Relaxed surfaces of Na4Al3HSi3O13 (R3c)

Miller indices refer to the conventional cell with roughly a = 12.5 Å, c = 15.2 Å. A slab's termination, or an adsorbate's site, needn't be the most stable one. Unless it was free, the lattice is the bulk crystal's, which may come from another functional.

A (11-20) slab (12 Al, 4 H, 16 Na, 52 O and 12 Si atoms), relaxed in r2SCAN+rVV10 with the first 36 atoms held:
96
Lattice="8.6876 0 0 -0.1166 12.2442 0 0 0 27.1584" pbc="T T F"
Na 2.639 1.771 11.583
Na 6.932 7.887 11.588
O 0.56 7.865 11.835
O -0.077 10.656 11.812
O 4.243 11.368 11.796
O 4.943 1.881 11.853
O 4.42 4.468 11.879
O 0.068 5.294 11.87
Si 5.594 3.356 12.047
Si 1.241 6.404 12.043
Al 1.192 9.478 12.031
Al 5.631 0.289 12.051
O 6.245 3.553 13.522
O 1.913 6.223 13.512
Na 0.026 0.037 13.579
O 6.315 0.101 13.646
O 1.406 2.008 13.579
H 1.96 2.8 13.579
Na 8.501 3.748 13.585
Na 4.311 6.159 13.579
O 5.691 8.13 13.579
H 6.246 8.922 13.579
O 1.843 9.675 13.636
Na 4.099 9.87 13.574
Si 5.643 0.282 15.115
Al 5.594 3.356 15.128
Al 1.229 6.411 15.107
Si 1.192 9.478 15.111
O 4.962 1.743 15.323
O 4.325 4.534 15.346
O 0.541 8.003 15.305
O 0.018 10.59 15.279
O 4.354 11.416 15.289
O -0.043 5.246 15.362
Na 2.647 1.765 15.57
Na 6.924 7.893 15.575
H 6.05 1.89 6.695
Na 7.69 4.287 6.995
O 6.158 2.63 7.296
Na 4.337 4.047 7.25
O 2.054 3.776 7.436
O 6.179 5.823 7.361
Si 1.372 3.451 8.805
Si 5.655 6.28 8.757
O 5.057 7.865 8.762
O 0.715 1.897 8.866
O 0.037 4.352 9.117
Al 1.177 0.343 9.197
Na 6.996 2.012 9.241
O 4.297 5.463 9.169
Al 5.469 9.41 9.202
O 4.279 10.604 9.195
O -0.098 11.358 9.203
Na 2.797 7.628 9.288
O 6.723 6.237 10.019
O 2.589 0.034 10.075
O 2.377 3.5 10.121
O 6.832 9.686 10.154
Al 3.402 4.855 10.507
Al 7.77 4.891 10.454
Si 3.367 10.981 10.487
Si 7.701 11.016 10.52
O 2.463 9.686 10.835
O 6.9 0.053 10.862
O 6.784 3.527 10.966
O 2.433 6.246 10.97
O 6.835 0.124 16.188
O 2.382 9.649 16.192
O 6.865 3.564 16.324
O 2.498 6.175 16.296
Si 3.416 4.894 16.639
Si 7.769 4.859 16.672
Al 3.368 11.013 16.704
Al 7.688 10.977 16.651
O 2.547 3.564 17.004
O 6.662 9.622 17.037
O 2.438 0.115 17.139
O 6.875 6.156 17.083
Na 7.199 1.506 17.87
Na 2.593 8.134 17.917
Al 1.183 3.288 17.957
O -0.007 4.481 17.963
O 4.304 5.236 17.955
Al 5.462 6.465 17.962
O 4.323 10.474 18.041
O -0.105 11.585 17.989
O 5 8.019 18.293
Si 1.369 0.158 18.401
O 0.771 1.743 18.397
Si 5.658 9.573 18.354
O 6.34 9.898 19.722
O 1.777 11.945 19.797
O 1.756 8.752 19.862
Na -0.065 10.169 19.908
Na 3.288 10.409 20.164
H 1.648 8.012 20.463

A (11-20) slab (18 Al, 6 H, 24 Na, 78 O and 18 Si atoms), relaxed in r2SCAN+rVV10 with the first 60 atoms held:
144
Lattice="8.6876 0 0 -0.1166 12.2442 0 0 0 33.322" pbc="T T F"
O 6.245 3.553 13.522
O 1.913 6.223 13.512
Na 0.026 0.037 13.579
O 6.315 0.101 13.646
O 1.406 2.008 13.579
H 1.96 2.8 13.579
Na 8.501 3.748 13.585
Na 4.311 6.159 13.579
O 5.691 8.13 13.579
H 6.246 8.922 13.579
O 1.843 9.675 13.636
Na 4.099 9.87 13.574
Si 5.643 0.282 15.115
Al 5.594 3.356 15.128
Al 1.229 6.411 15.107
Si 1.192 9.478 15.111
O 4.962 1.743 15.323
O 4.325 4.534 15.346
O 0.541 8.003 15.305
O 0.018 10.59 15.279
O 4.354 11.416 15.289
O -0.043 5.246 15.362
Na 2.647 1.765 15.57
Na 6.924 7.893 15.575
O 6.823 0.108 16.217
O 2.374 9.636 16.216
O 6.861 3.58 16.307
O 2.502 6.173 16.274
Si 3.414 4.882 16.647
Si 7.758 4.882 16.675
Al 3.367 10.995 16.666
Al 7.711 10.995 16.655
O 2.517 3.58 17.015
O 6.846 6.173 17.048
O 2.48 0.108 17.105
O 6.718 9.636 17.106
Na 2.58 7.893 17.746
Na 6.99 1.765 17.752
O 0.618 1.743 17.999
O -0.019 4.534 17.976
O 4.301 5.246 17.96
O 4.885 8.003 18.017
O 4.362 10.59 18.043
O 0.01 11.416 18.033
Si 1.299 0.282 18.206
Al 1.25 3.356 18.194
Al 5.572 6.411 18.215
Si 5.536 9.478 18.211
Na 4.37 0.037 19.743
O 1.971 0.101 19.676
O 5.75 2.008 19.743
H 6.304 2.8 19.743
Na 4.158 3.748 19.737
Na -0.033 6.159 19.743
O 1.348 8.13 19.743
H 1.902 8.922 19.743
O 6.187 9.675 19.686
Na 8.443 9.87 19.748
O 1.902 3.553 19.8
O 6.256 6.223 19.81
H 6.043 1.843 6.728
Na 7.676 4.248 6.98
O 6.157 2.592 7.318
Na 4.342 4.02 7.251
O 6.138 5.765 7.331
O 2.067 3.735 7.428
Si 5.646 6.273 8.721
O 5.106 7.872 8.72
Si 1.384 3.424 8.798
O 0.734 1.872 8.887
O 0.044 4.326 9.098
Al 1.193 0.314 9.212
Na 7.02 1.978 9.249
O 4.272 5.503 9.173
O 4.338 10.578 9.206
O -0.098 11.338 9.189
Na 2.843 7.635 9.284
Al 5.533 9.386 9.254
O 6.726 6.215 9.967
O 2.62 0.009 10.066
O 2.38 3.509 10.119
O 6.876 9.652 10.246
Al 7.767 4.877 10.414
Al 3.388 4.873 10.508
Si 3.409 10.964 10.48
Si 7.737 11.008 10.536
O 2.518 9.656 10.841
O 6.936 0.053 10.871
O 6.776 3.532 10.951
O 2.393 6.249 10.965
Na 2.706 1.839 11.596
Na 6.998 7.64 11.682
O 0.028 10.727 11.793
O 4.285 11.361 11.781
O 4.956 1.886 11.864
O 4.402 4.465 11.885
O -0.004 5.361 11.85
O 0.549 7.893 11.877
Al 5.659 0.313 12.041
Si 5.596 3.375 12.041
Al 1.231 9.473 12.023
Si 1.213 6.416 12.051
Al 1.315 0.313 21.281
Si 1.252 3.375 21.281
Si 5.557 6.416 21.271
Al 5.575 9.473 21.299
O 0.058 4.465 21.437
O 4.893 7.893 21.445
O 0.612 1.886 21.458
O 4.34 5.361 21.472
O 4.372 10.727 21.529
O -0.059 11.361 21.541
Na 2.655 7.64 21.64
Na 7.05 1.839 21.726
O 2.432 3.532 22.371
O 6.737 6.249 22.357
O 2.593 0.053 22.451
O 6.862 9.656 22.481
Al 7.732 4.873 22.814
Si 3.393 11.008 22.786
Si 7.753 10.964 22.842
Al 3.423 4.877 22.908
O 2.532 9.652 23.076
O 6.724 3.509 23.203
O 6.964 0.009 23.256
O 2.382 6.215 23.355
Na 7.187 7.635 24.038
Al 5.537 0.314 24.11
Na 2.676 1.978 24.073
O 8.616 5.503 24.149
Al 1.189 9.386 24.068
O -0.005 10.578 24.116
O 4.246 11.338 24.133
O 4.388 4.326 24.224
O 5.078 1.872 24.435
Si 5.728 3.424 24.524
Si 1.302 6.273 24.601
O 0.763 7.872 24.602
O 6.411 3.735 25.894
O 1.814 2.592 26.004
O 1.794 5.765 25.991
Na -0.002 4.02 26.071
Na 3.332 4.248 26.342
H 1.699 1.843 26.594
